Relaxed structures from a DFT study of Zr on Mo's site beside an adatom of H in free-standing monolayer 2H-MoS2

They can include metastable forms and reference structures, such as a clean host or a free molecule. Learned potentials proposed many of the starting structures, and made any amorphous part.

A slab (HMo35S72Zr, charge +2, net moment 1 μB), relaxed in r2SCAN+rVV10:
109
Lattice="19.0338 0 0 -9.5169 16.4837 0 0 0 19" pbc="T T F"
S 3.18 1.83 7.321
S 6.354 1.836 7.308
S 9.514 1.833 7.308
S 12.672 1.834 7.318
S 15.843 1.837 7.328
S 0.005 1.976 7.282
S -1.606 4.64 7.306
S 1.603 4.646 7.301
S 4.768 4.587 7.307
S 7.932 4.577 7.308
S 11.094 4.578 7.31
S 14.26 4.586 7.309
S -3.179 7.342 7.305
S 3.177 7.343 7.306
S 6.344 7.322 7.308
S 9.513 7.319 7.309
S 12.684 7.321 7.305
S 0.001 7.353 7.305
S -4.747 10.06 7.304
S -1.58 10.075 7.305
S 1.584 10.077 7.308
S 4.749 10.06 7.313
S 7.926 10.055 7.318
S 11.1 10.055 7.31
S -6.299 12.77 7.303
S -3.151 12.807 7.306
S 0.003 12.817 7.309
S 3.156 12.81 7.319
S 6.299 12.766 7.316
S 9.517 12.803 7.327
S -7.799 15.495 7.279
S -4.689 15.548 7.301
S -1.567 15.562 7.306
S 1.567 15.565 7.314
S 4.688 15.556 7.32
S 7.815 15.499 7.379
Zr 0.062 0.026 8.843
Mo 6.377 -0.001 8.866
Mo 9.512 0.002 8.871
Mo 12.649 0.001 8.883
Mo 15.734 0 8.888
Mo 7.935 2.748 8.867
Mo 11.09 2.749 8.872
Mo -1.605 2.829 8.863
Mo 1.603 2.84 8.861
Mo 4.762 2.75 8.864
Mo 14.261 2.758 8.873
Mo 0 5.53 8.864
Mo 3.189 5.52 8.865
Mo 6.348 5.496 8.867
Mo 9.512 5.492 8.867
Mo 12.679 5.498 8.867
Mo 15.84 5.52 8.866
Mo 4.759 8.238 8.871
Mo 7.926 8.227 8.871
Mo 11.103 8.229 8.867
Mo 14.271 8.24 8.865
Mo -1.588 8.253 8.866
Mo 1.587 8.254 8.868
Mo -3.162 10.98 8.866
Mo 0 10.989 8.869
Mo 3.163 10.978 8.875
Mo 6.328 10.955 8.882
Mo 9.519 10.972 8.873
Mo 12.701 10.958 8.866
Mo 7.866 13.623 8.889
Mo -7.865 13.673 8.864
Mo -4.73 13.718 8.865
Mo -1.575 13.731 8.868
Mo 1.574 13.733 8.875
Mo 4.733 13.721 8.882
Mo -6.249 16.453 8.862
S 3.177 1.829 10.403
S 6.351 1.836 10.422
S 9.51 1.835 10.431
S 12.668 1.844 10.433
S 15.844 1.857 10.42
S 0.006 1.969 10.436
S -1.603 4.637 10.422
S 1.602 4.641 10.426
S 4.766 4.584 10.423
S 7.931 4.577 10.426
S 11.094 4.582 10.427
S 14.26 4.594 10.427
S -3.179 7.342 10.426
S 3.175 7.338 10.429
S 6.343 7.317 10.431
S 9.516 7.317 10.427
S 12.686 7.322 10.427
S -0.001 7.35 10.427
S 7.932 10.046 10.432
S -4.747 10.059 10.426
S -1.583 10.074 10.428
S 1.579 10.073 10.433
S 4.742 10.051 10.437
S 11.107 10.051 10.426
S -6.3 12.773 10.425
S -3.154 12.806 10.427
S -0.002 12.815 10.433
S 3.149 12.805 10.436
S 9.535 12.794 10.421
S -7.806 15.499 10.441
S -4.694 15.549 10.427
S 7.822 15.502 10.391
S -1.573 15.562 10.43
S 1.556 15.564 10.438
S 6.291 12.757 10.453
S 4.677 15.553 10.451
H 7.603 15.376 11.721

A slab (HMo35S72Zr, charge +2, net moment 3 μB), relaxed in r2SCAN+rVV10:
109
Lattice="19.0338 0 0 -9.5169 16.4837 0 0 0 19" pbc="T T F"
S 3.175 1.832 7.321
S 6.353 1.835 7.305
S 9.514 1.832 7.305
S 12.674 1.835 7.316
S 15.848 1.837 7.329
S 0.002 1.974 7.278
S -1.605 4.636 7.301
S 1.601 4.641 7.297
S 4.766 4.584 7.305
S 7.931 4.578 7.306
S 11.095 4.577 7.307
S 14.26 4.584 7.308
S -3.179 7.339 7.303
S -0.001 7.348 7.303
S 3.177 7.341 7.304
S 6.344 7.322 7.305
S 9.513 7.319 7.307
S 12.684 7.322 7.302
S -4.749 10.06 7.303
S -1.581 10.075 7.301
S 1.585 10.076 7.305
S 4.75 10.06 7.311
S 7.927 10.057 7.316
S 11.101 10.056 7.308
S -6.303 12.774 7.301
S -3.153 12.808 7.303
S 0.003 12.817 7.305
S 3.159 12.812 7.316
S 6.304 12.77 7.314
S 9.516 12.805 7.328
S -7.805 15.497 7.278
S -4.696 15.549 7.297
S -1.57 15.563 7.304
S 1.571 15.566 7.311
S 4.695 15.557 7.314
S 7.82 15.503 7.37
Zr 0.061 0.034 8.853
Mo 6.372 -0.001 8.864
Mo 9.513 0.002 8.868
Mo 12.655 0.001 8.88
Mo 4.763 2.749 8.863
Mo 7.934 2.747 8.865
Mo 11.089 2.748 8.869
Mo -1.607 2.834 8.866
Mo 1.606 2.842 8.863
Mo 14.261 2.757 8.873
Mo -0.002 5.524 8.864
Mo 3.186 5.517 8.864
Mo 6.347 5.496 8.865
Mo 9.513 5.491 8.865
Mo 12.679 5.499 8.865
Mo 15.843 5.517 8.865
Mo 4.759 8.236 8.868
Mo 7.926 8.228 8.869
Mo 11.103 8.229 8.865
Mo 14.271 8.239 8.863
Mo -1.589 8.253 8.863
Mo 1.587 8.252 8.865
Mo -3.163 10.98 8.863
Mo 0 10.988 8.866
Mo 3.164 10.979 8.871
Mo 6.329 10.958 8.88
Mo 9.519 10.971 8.873
Mo 12.7 10.961 8.865
Mo 7.867 13.628 8.89
Mo -7.866 13.673 8.866
Mo -4.733 13.719 8.864
Mo -1.576 13.731 8.865
Mo 1.574 13.733 8.871
Mo 4.737 13.723 8.88
Mo -6.252 16.452 8.864
Mo 6.219 16.481 8.89
S 3.175 1.832 10.405
S 6.352 1.835 10.422
S 9.509 1.834 10.429
S 12.668 1.844 10.432
S 15.847 1.858 10.422
S 0.004 1.973 10.448
S -1.603 4.638 10.428
S 1.601 4.64 10.429
S 4.766 4.582 10.422
S 7.93 4.577 10.423
S 11.095 4.581 10.425
S 14.259 4.593 10.426
S -3.178 7.341 10.424
S -0.002 7.347 10.424
S 3.174 7.338 10.427
S 6.343 7.317 10.429
S 9.516 7.316 10.425
S 12.686 7.323 10.426
S 7.931 10.047 10.432
S -4.748 10.059 10.424
S -1.583 10.074 10.426
S 1.58 10.073 10.429
S 4.742 10.051 10.434
S 11.108 10.051 10.426
S -6.301 12.775 10.428
S -3.154 12.807 10.424
S -0.003 12.814 10.429
S 3.15 12.807 10.433
S 9.533 12.794 10.422
S -7.805 15.5 10.449
S -4.697 15.549 10.429
S 7.825 15.506 10.396
S -1.574 15.562 10.427
S 1.559 15.564 10.434
S 6.292 12.759 10.453
S 4.679 15.552 10.454
H 7.591 15.37 11.722

A slab (HMo35S72Zr, charge +2, net moment 1 μB), relaxed in r2SCAN+rVV10:
109
Lattice="19.0338 0 0 -9.5169 16.4837 0 0 0 19" pbc="T T F"
S 3.19 1.826 7.711
S 6.358 1.835 7.69
S 9.523 1.832 7.675
S 12.686 1.832 7.675
S 15.867 1.829 7.694
S 0.005 1.945 7.668
S -1.596 4.634 7.675
S 1.607 4.626 7.679
S 4.774 4.583 7.68
S 7.94 4.576 7.675
S 11.106 4.578 7.674
S 14.274 4.582 7.675
S -3.175 7.343 7.675
S 0.003 7.349 7.673
S 3.178 7.339 7.671
S 6.35 7.323 7.672
S 9.524 7.32 7.675
S 12.692 7.321 7.676
S -4.748 10.066 7.683
S -1.587 10.079 7.68
S 1.579 10.077 7.673
S 4.751 10.062 7.671
S 7.935 10.058 7.68
S 11.108 10.061 7.69
S -6.321 12.786 7.713
S -3.17 12.82 7.698
S -0.005 12.819 7.679
S 3.154 12.807 7.673
S 6.315 12.78 7.679
S 9.531 12.808 7.711
S -7.803 15.495 7.718
S 4.706 15.549 7.675
S 7.836 15.508 7.667
S -4.716 15.565 7.713
S -1.575 15.563 7.683
S 1.57 15.563 7.675
Mo 9.519 0 9.238
Mo 12.664 0 9.233
Mo 11.105 2.747 9.232
Mo 14.279 2.746 9.232
Mo -1.592 2.827 9.235
Mo 1.61 2.814 9.243
Mo 4.772 2.756 9.249
Mo 7.947 2.75 9.238
Mo -3.185 5.517 9.233
Mo 0.006 5.526 9.234
Mo 3.193 5.52 9.234
Mo 6.357 5.499 9.233
Mo 9.522 5.492 9.232
Mo 12.691 5.493 9.233
Mo -4.757 8.24 9.238
Mo 4.761 8.241 9.231
Mo 7.934 8.23 9.233
Mo 11.109 8.226 9.238
Mo -1.585 8.252 9.236
Mo 1.59 8.253 9.232
Mo -3.165 10.983 9.247
Mo -0.001 10.99 9.237
Mo 3.164 10.981 9.232
Mo 6.334 10.959 9.234
Mo 9.516 10.973 9.249
Mo -1.577 13.734 9.247
Mo 1.579 13.73 9.235
Mo 4.734 13.716 9.233
Mo 7.886 13.683 9.242
Mo 6.273 16.45 9.234
Zr -9.488 16.467 9.227
Mo 3.257 0.015 9.287
Mo 6.383 0.005 9.254
Mo 12.704 10.954 9.255
Mo -4.742 13.727 9.267
Mo 11.132 13.656 9.287
S 6.37 1.847 10.802
S 9.528 1.835 10.795
S 12.686 1.833 10.789
S 15.864 1.83 10.772
S 3.195 1.865 10.809
S 0.008 1.96 10.813
S -1.597 4.635 10.792
S 1.605 4.635 10.794
S 4.777 4.599 10.795
S 7.942 4.582 10.792
S 11.106 4.578 10.79
S 14.273 4.581 10.789
S -3.173 7.338 10.795
S 0.005 7.349 10.794
S 3.179 7.342 10.792
S 6.348 7.324 10.791
S 9.52 7.315 10.792
S 12.692 7.315 10.795
S 7.922 10.048 10.795
S 11.103 10.044 10.802
S -4.741 10.051 10.808
S -1.579 10.072 10.8
S 1.584 10.075 10.794
S 4.748 10.06 10.792
S -6.303 12.751 10.825
S -3.152 12.809 10.812
S 0.005 12.816 10.8
S 3.156 12.805 10.794
S 6.306 12.777 10.793
S 9.499 12.783 10.809
S 4.705 15.55 10.791
S 7.823 15.498 10.813
S -4.677 15.567 10.825
S -1.558 15.564 10.807
S 1.576 15.563 10.794
S -7.691 15.429 11.001
H -8.861 16.104 11.333

A slab (HMo35S72Zr, net moment 1 μB), relaxed in r2SCAN+rVV10:
109
Lattice="19.0338 0 0 -9.5169 16.4837 0 0 0 19" pbc="T T F"
S 3.171 1.829 7.338
S 6.351 1.832 7.323
S 9.515 1.831 7.326
S 12.677 1.831 7.334
S 15.844 1.839 7.339
S 0.008 1.967 7.289
S -1.603 4.622 7.323
S 1.599 4.642 7.316
S 4.763 4.582 7.323
S 7.931 4.577 7.325
S 11.098 4.577 7.326
S 14.266 4.584 7.327
S -3.176 7.339 7.319
S -0.001 7.348 7.318
S 3.176 7.342 7.321
S 6.345 7.323 7.326
S 9.514 7.32 7.326
S 12.686 7.323 7.324
S -4.748 10.062 7.319
S -1.581 10.075 7.32
S 1.585 10.076 7.322
S 4.749 10.062 7.326
S 7.925 10.061 7.334
S 11.104 10.06 7.327
S -6.314 12.782 7.323
S -3.153 12.806 7.318
S 0.003 12.816 7.322
S 3.16 12.812 7.329
S 6.313 12.779 7.332
S 9.516 12.8 7.339
S -7.808 15.505 7.288
S -4.696 15.545 7.316
S -1.569 15.561 7.321
S 1.573 15.563 7.326
S 4.707 15.559 7.332
S 7.822 15.504 7.352
Zr 0.03 0.015 8.855
Mo 15.764 0.01 8.898
Mo 4.761 2.747 8.877
Mo 7.931 2.746 8.881
Mo 11.094 2.749 8.885
Mo -1.608 2.8 8.88
Mo 1.596 2.835 8.874
Mo 14.262 2.756 8.888
Mo -3.184 5.521 8.88
Mo -0.002 5.529 8.878
Mo 3.185 5.52 8.879
Mo 6.345 5.493 8.881
Mo 9.514 5.492 8.882
Mo 12.682 5.495 8.882
Mo -4.757 8.241 8.879
Mo 4.757 8.24 8.883
Mo 7.929 8.231 8.885
Mo 11.101 8.233 8.882
Mo -1.587 8.251 8.879
Mo 1.585 8.252 8.88
Mo -6.327 10.963 8.88
Mo -3.164 10.981 8.879
Mo 0.001 10.988 8.881
Mo 3.165 10.981 8.886
Mo 6.324 10.961 8.892
Mo 9.519 10.971 8.888
Mo 7.892 13.645 8.898
Mo -7.895 13.689 8.88
Mo -4.728 13.716 8.878
Mo -1.576 13.728 8.88
Mo 1.577 13.731 8.886
Mo 4.735 13.721 8.89
Mo -6.263 16.446 8.874
Mo -3.143 16.48 8.879
Mo -0.001 16.482 8.883
Mo 3.139 16.478 8.893
S 3.168 1.828 10.412
S 6.347 1.831 10.435
S 9.511 1.832 10.44
S 12.672 1.837 10.444
S 15.847 1.856 10.437
S -1.6 4.623 10.435
S 1.598 4.637 10.437
S 4.761 4.579 10.435
S 7.929 4.576 10.437
S 11.097 4.58 10.44
S 14.267 4.592 10.438
S -3.175 7.34 10.44
S -0.002 7.346 10.439
S 3.173 7.338 10.44
S 6.343 7.319 10.44
S 9.517 7.318 10.44
S 12.688 7.324 10.437
S -4.746 10.062 10.44
S -1.583 10.074 10.439
S 1.58 10.073 10.442
S 4.742 10.055 10.447
S 7.928 10.054 10.444
S 11.111 10.057 10.438
S -6.312 12.784 10.435
S -3.155 12.806 10.439
S -0.001 12.813 10.442
S 3.154 12.809 10.445
S 9.532 12.794 10.438
S -4.701 15.547 10.438
S 7.828 15.507 10.414
S -1.574 15.56 10.44
S 1.563 15.561 10.447
S 0.007 1.96 10.454
S 6.303 12.77 10.455
S -7.814 15.508 10.454
S 4.695 15.556 10.455
H 7.503 15.321 11.712

A slab (HMo35S72Zr, net moment 1 μB), relaxed in r2SCAN+rVV10:
109
Lattice="19.0338 0 0 -9.5169 16.4837 0 0 0 19" pbc="T T F"
S 3.188 1.831 7.737
S 6.355 1.831 7.719
S 9.519 1.831 7.708
S 12.688 1.831 7.705
S 15.874 1.825 7.727
S 0 1.942 7.686
S -1.592 4.634 7.701
S 1.605 4.612 7.71
S 4.767 4.581 7.713
S 7.937 4.578 7.707
S 11.106 4.577 7.706
S 14.275 4.58 7.705
S -3.174 7.341 7.705
S 0.002 7.345 7.704
S 3.176 7.338 7.701
S 6.348 7.324 7.706
S 9.521 7.322 7.707
S 12.691 7.325 7.708
S -4.752 10.071 7.713
S -1.589 10.081 7.709
S 1.58 10.077 7.704
S 4.75 10.065 7.701
S 7.933 10.064 7.713
S 11.109 10.065 7.719
S -6.334 12.799 7.739
S -3.176 12.823 7.725
S -0.008 12.819 7.708
S 3.157 12.81 7.703
S 6.326 12.788 7.71
S 9.525 12.807 7.737
S -7.815 15.501 7.718
S 4.708 15.546 7.701
S 7.835 15.514 7.686
S -4.735 15.57 7.739
S -1.58 15.564 7.713
S 1.572 15.562 7.705
Mo 3.23 0.021 9.311
Mo 6.374 0.001 9.281
Mo 9.519 -0.001 9.266
Mo 11.106 2.746 9.262
Mo 14.278 2.746 9.262
Mo -1.587 2.832 9.264
Mo 1.617 2.793 9.275
Mo 4.775 2.756 9.279
Mo 7.941 2.751 9.268
Mo -3.181 5.515 9.262
Mo 0.005 5.524 9.264
Mo 3.185 5.521 9.265
Mo 6.353 5.497 9.264
Mo 9.522 5.492 9.263
Mo 12.692 5.493 9.262
Mo -4.757 8.241 9.267
Mo 4.758 8.242 9.261
Mo 7.933 8.233 9.264
Mo 11.105 8.231 9.268
Mo -1.585 8.253 9.264
Mo 1.588 8.252 9.262
Mo -6.33 10.964 9.281
Mo -3.169 10.986 9.274
Mo -0.002 10.991 9.265
Mo 3.165 10.983 9.261
Mo 6.329 10.966 9.264
Mo 9.518 10.97 9.279
Mo -4.748 13.731 9.292
Mo -1.582 13.735 9.274
Mo 1.577 13.73 9.264
Mo 4.736 13.718 9.263
Mo 7.907 13.687 9.274
Mo 11.113 13.675 9.311
Mo 6.272 16.442 9.264
Zr -9.485 16.466 9.257
Mo 3.15 16.481 9.262
S 6.366 1.841 10.832
S 9.525 1.833 10.822
S 12.689 1.832 10.818
S 15.871 1.826 10.798
S 3.194 1.867 10.842
S -1.593 4.635 10.825
S 1.604 4.623 10.824
S 4.77 4.596 10.823
S 7.939 4.582 10.821
S 11.107 4.577 10.818
S 14.275 4.579 10.818
S -3.172 7.338 10.822
S 0.004 7.346 10.822
S 3.176 7.342 10.822
S 6.347 7.325 10.819
S 9.518 7.318 10.821
S 12.692 7.319 10.822
S -4.745 10.057 10.833
S -1.581 10.075 10.826
S 1.584 10.075 10.821
S 4.747 10.063 10.822
S 7.921 10.055 10.823
S 11.106 10.05 10.832
S -3.159 12.813 10.837
S 0.001 12.816 10.826
S 3.157 12.808 10.822
S 6.315 12.784 10.823
S 9.497 12.784 10.842
S 4.706 15.546 10.824
S -1.565 15.565 10.833
S 1.577 15.562 10.822
S 0.002 1.958 10.85
S -6.316 12.766 10.85
S 7.823 15.503 10.85
S -4.696 15.571 10.85
S -7.711 15.441 11.02
H -8.897 16.124 11.314

A slab (HMo35S72Zr, charge +1, net moment 2 μB), relaxed in r2SCAN+rVV10:
109
Lattice="19.0338 0 0 -9.5169 16.4837 0 0 0 19" pbc="T T F"
S 3.173 1.832 7.332
S 6.355 1.832 7.314
S 9.514 1.831 7.317
S 12.675 1.834 7.325
S 15.852 1.837 7.336
S 0.003 1.97 7.287
S -1.604 4.64 7.306
S 1.603 4.643 7.304
S 4.766 4.581 7.315
S 7.931 4.578 7.316
S 11.097 4.578 7.318
S 14.261 4.583 7.317
S -3.178 7.341 7.311
S 0 7.348 7.311
S 3.177 7.342 7.311
S 6.347 7.323 7.316
S 9.514 7.319 7.316
S 12.684 7.325 7.314
S -4.749 10.062 7.311
S -1.582 10.076 7.312
S 1.586 10.076 7.314
S 4.749 10.06 7.317
S 7.925 10.059 7.325
S 11.105 10.059 7.32
S -6.318 12.784 7.321
S -3.153 12.807 7.313
S 0.003 12.815 7.315
S 3.159 12.811 7.323
S 6.318 12.776 7.327
S 9.518 12.795 7.331
S -7.802 15.505 7.282
S -4.696 15.545 7.311
S -1.571 15.562 7.316
S 1.572 15.564 7.321
S 4.693 15.551 7.32
S 7.816 15.511 7.364
Zr 0.056 0.011 8.857
Mo 6.372 0 8.874
Mo 9.515 0 8.878
Mo 12.657 0 8.888
Mo 4.765 2.745 8.871
Mo 7.933 2.747 8.874
Mo 11.091 2.749 8.878
Mo -1.603 2.839 8.869
Mo 1.605 2.844 8.868
Mo 14.262 2.755 8.879
Mo -0.001 5.525 8.87
Mo 3.186 5.52 8.871
Mo 6.346 5.495 8.873
Mo 9.514 5.492 8.874
Mo 12.682 5.499 8.874
Mo 15.845 5.518 8.871
Mo 4.758 8.237 8.875
Mo 7.93 8.23 8.877
Mo 11.1 8.231 8.874
Mo 14.274 8.241 8.872
Mo -1.588 8.252 8.871
Mo 1.588 8.252 8.872
Mo -6.327 10.962 8.875
Mo -3.165 10.981 8.873
Mo 0.001 10.987 8.874
Mo 3.166 10.98 8.878
Mo 6.324 10.957 8.885
Mo 9.519 10.967 8.882
Mo 7.9 13.642 8.896
Mo -7.904 13.688 8.878
Mo -4.729 13.717 8.874
Mo -1.575 13.729 8.875
Mo 1.576 13.731 8.88
Mo 4.736 13.719 8.885
Mo -6.258 16.447 8.873
Mo 6.222 16.473 8.89
S 3.171 1.834 10.41
S 6.352 1.833 10.432
S 9.51 1.833 10.436
S 12.671 1.842 10.439
S 15.854 1.854 10.421
S 0.003 1.968 10.446
S -1.601 4.639 10.434
S 1.602 4.64 10.435
S 4.764 4.58 10.428
S 7.929 4.579 10.431
S 11.097 4.582 10.432
S 14.263 4.59 10.432
S -3.177 7.341 10.431
S -0.001 7.346 10.43
S 3.174 7.339 10.433
S 6.345 7.319 10.434
S 9.516 7.317 10.434
S 12.686 7.325 10.431
S -4.747 10.061 10.435
S -1.583 10.074 10.433
S 1.582 10.072 10.435
S 4.742 10.052 10.441
S 7.927 10.05 10.438
S 11.111 10.054 10.433
S -6.314 12.784 10.429
S -3.154 12.806 10.435
S -0.001 12.812 10.437
S 3.153 12.806 10.44
S 6.307 12.765 10.45
S 9.534 12.784 10.438
S -4.698 15.546 10.436
S 7.825 15.507 10.403
S -1.574 15.561 10.435
S 1.563 15.562 10.441
S -7.806 15.509 10.462
S 4.684 15.547 10.457
H 7.547 15.367 11.718

A slab (HMo35S72Zr, charge +1), relaxed in r2SCAN+rVV10:
109
Lattice="19.0338 0 0 -9.5169 16.4837 0 0 0 19" pbc="T T F"
S 3.176 1.83 7.331
S 6.355 1.833 7.319
S 9.513 1.832 7.322
S 12.671 1.833 7.329
S 15.843 1.837 7.332
S 0.005 1.977 7.289
S -1.607 4.643 7.312
S 4.766 4.583 7.317
S 7.93 4.578 7.321
S 11.094 4.578 7.321
S 14.259 4.586 7.318
S 1.604 4.651 7.307
S -3.179 7.344 7.314
S 3.177 7.345 7.316
S 6.345 7.322 7.321
S 9.512 7.318 7.32
S 12.683 7.323 7.319
S -0.001 7.354 7.313
S -4.748 10.06 7.314
S -1.582 10.076 7.318
S 1.584 10.078 7.32
S 4.747 10.059 7.322
S 7.923 10.056 7.329
S 11.104 10.056 7.322
S -6.311 12.776 7.321
S -3.15 12.805 7.317
S 0.003 12.816 7.321
S 3.155 12.809 7.328
S 6.309 12.769 7.33
S 9.517 12.793 7.331
S -7.795 15.5 7.283
S -4.687 15.543 7.313
S -1.568 15.561 7.32
S 1.568 15.563 7.326
S 4.686 15.552 7.328
S 7.809 15.503 7.373
Zr 0.055 0.009 8.839
Mo 6.375 -0.001 8.877
Mo 9.514 0 8.883
Mo 12.65 -0.001 8.892
Mo 4.761 2.747 8.872
Mo 7.932 2.747 8.879
Mo 11.09 2.75 8.882
Mo -1.604 2.83 8.865
Mo 1.6 2.845 8.865
Mo 14.262 2.756 8.88
Mo -0.001 5.532 8.871
Mo 3.188 5.522 8.873
Mo 6.345 5.494 8.877
Mo 9.513 5.492 8.879
Mo 12.68 5.497 8.877
Mo 15.841 5.522 8.873
Mo 4.757 8.238 8.88
Mo 7.929 8.229 8.882
Mo 11.099 8.23 8.878
Mo 14.273 8.241 8.876
Mo -1.588 8.253 8.875
Mo 1.586 8.253 8.877
Mo -6.327 10.958 8.877
Mo -3.165 10.98 8.877
Mo 0.001 10.988 8.88
Mo 3.165 10.979 8.885
Mo 6.322 10.954 8.89
Mo 9.518 10.967 8.883
Mo 7.893 13.637 8.893
Mo -7.896 13.684 8.873
Mo -4.727 13.714 8.875
Mo -1.575 13.728 8.88
Mo 1.575 13.731 8.886
Mo 4.732 13.717 8.889
Mo -6.252 16.446 8.869
Mo 6.223 16.48 8.889
S 3.169 1.83 10.405
S 6.349 1.834 10.433
S 9.509 1.834 10.441
S 12.67 1.843 10.441
S 15.848 1.854 10.422
S 0.004 1.964 10.431
S -1.603 4.636 10.427
S 1.6 4.642 10.431
S 4.762 4.58 10.431
S 7.929 4.578 10.435
S 11.095 4.582 10.437
S 14.262 4.592 10.434
S -3.178 7.341 10.435
S -0.002 7.348 10.435
S 3.174 7.339 10.438
S 6.344 7.318 10.438
S 9.515 7.317 10.438
S 12.685 7.323 10.435
S 7.928 10.05 10.441
S -4.748 10.06 10.439
S -1.584 10.073 10.438
S 1.58 10.072 10.441
S 4.741 10.051 10.447
S 11.11 10.053 10.435
S -6.313 12.78 10.428
S -3.154 12.805 10.438
S -0.002 12.812 10.443
S 3.152 12.805 10.445
S 9.533 12.786 10.434
S -7.81 15.508 10.446
S -4.696 15.546 10.434
S 7.824 15.504 10.394
S -1.574 15.561 10.44
S 1.559 15.562 10.448
S 6.303 12.763 10.452
S 4.683 15.55 10.455
H 7.579 15.376 11.717

A slab (HMo35S72Zr, charge +1, net moment 2 μB), relaxed in r2SCAN+rVV10:
109
Lattice="19.0338 0 0 -9.5169 16.4837 0 0 0 19" pbc="T T F"
S 3.181 1.825 7.73
S 6.356 1.833 7.709
S 9.521 1.829 7.697
S 12.684 1.829 7.695
S 15.867 1.828 7.714
S 0.006 1.941 7.681
S -1.598 4.63 7.689
S 1.604 4.628 7.691
S 4.772 4.58 7.699
S 7.937 4.576 7.697
S 11.105 4.577 7.695
S 14.273 4.578 7.695
S -3.176 7.341 7.692
S 0.001 7.345 7.692
S 3.177 7.338 7.691
S 6.35 7.325 7.693
S 9.522 7.319 7.695
S 12.689 7.322 7.696
S -4.751 10.066 7.701
S -1.589 10.079 7.698
S 1.581 10.078 7.693
S 4.752 10.064 7.692
S 7.932 10.062 7.702
S 11.107 10.064 7.708
S -6.335 12.793 7.729
S -3.173 12.819 7.716
S -0.005 12.817 7.699
S 3.157 12.809 7.695
S 6.326 12.789 7.705
S 9.526 12.804 7.73
S -7.807 15.504 7.725
S 4.712 15.547 7.698
S 7.833 15.511 7.679
S -4.717 15.558 7.725
S -1.578 15.563 7.705
S 1.574 15.562 7.697
Mo 3.262 0.001 9.3
Mo 6.376 0.004 9.273
Mo 9.519 -0.002 9.258
Mo 7.945 2.748 9.258
Mo 11.104 2.747 9.253
Mo 14.273 2.743 9.253
Mo -1.596 2.825 9.253
Mo 1.606 2.826 9.259
Mo 4.768 2.753 9.267
Mo -3.182 5.517 9.251
Mo 0.003 5.521 9.251
Mo 3.19 5.515 9.252
Mo 6.353 5.499 9.253
Mo 9.521 5.491 9.252
Mo 12.691 5.493 9.252
Mo 4.759 8.24 9.251
Mo 7.936 8.231 9.253
Mo 11.105 8.23 9.257
Mo 14.276 8.238 9.255
Mo -1.586 8.25 9.253
Mo 1.588 8.253 9.251
Mo -6.328 10.958 9.271
Mo -3.169 10.984 9.264
Mo -0.003 10.988 9.256
Mo 3.167 10.981 9.253
Mo 6.33 10.965 9.256
Mo 9.514 10.966 9.27
Mo -4.748 13.725 9.284
Mo -1.578 13.732 9.265
Mo 1.578 13.73 9.256
Mo 4.734 13.715 9.257
Mo 7.911 13.687 9.27
Mo 11.113 13.669 9.307
Zr -9.501 16.455 9.25
Mo 3.151 16.482 9.255
Mo 6.277 16.452 9.259
S 6.365 1.845 10.822
S 9.526 1.833 10.815
S 12.684 1.832 10.812
S 15.865 1.833 10.795
S 3.183 1.86 10.822
S 0.008 1.962 10.835
S -1.598 4.632 10.813
S 1.602 4.637 10.816
S 4.773 4.594 10.814
S 7.938 4.581 10.811
S 11.106 4.578 10.81
S 14.273 4.579 10.808
S -3.173 7.337 10.813
S 0.003 7.345 10.81
S 3.176 7.34 10.81
S 6.348 7.325 10.81
S 9.519 7.315 10.812
S 12.69 7.317 10.813
S 7.92 10.05 10.816
S 11.105 10.047 10.822
S -4.744 10.051 10.824
S -1.582 10.071 10.817
S 1.584 10.074 10.813
S 4.749 10.06 10.814
S -6.315 12.756 10.844
S -3.156 12.808 10.829
S 0.003 12.813 10.819
S 3.156 12.806 10.816
S 6.315 12.782 10.816
S 9.498 12.776 10.837
S 4.709 15.548 10.816
S 7.82 15.502 10.85
S -4.68 15.56 10.847
S -1.562 15.563 10.825
S 1.577 15.562 10.815
S -7.701 15.432 11.013
H -8.856 16.155 11.321
